Relaxed surfaces of ZrI3 (Pmmn)

Miller indices refer to the conventional cell with roughly a = 6.7 Å, b = 12.6 Å, c = 7.3 Å. A slab's termination, or an adsorbate's site, needn't be the most stable one. Unless it was free, the lattice is the bulk crystal's, which may come from another functional.

A (010) slab (12 I and 4 Zr atoms), relaxed in r2SCAN+rVV10:
16
Lattice="6.6246 0 0 0 7.3173 0 0 0 25.5442" pbc="T T F"
I 4.968 4.292 7.478
I 1.656 6.695 7.554
I 4.968 0.631 9.6
I 1.656 3.161 9.596
Zr 3.436 5.515 9.59
Zr 6.501 5.515 9.59
I 1.656 6.687 11.632
I 4.968 4.296 11.7
I 1.656 3.021 13.844
I 4.968 0.63 13.912
I 4.968 4.156 15.948
I 1.656 6.686 15.944
Zr 0.124 1.802 15.955
Zr 3.189 1.802 15.955
I 4.968 0.623 17.99
I 1.656 3.025 18.066
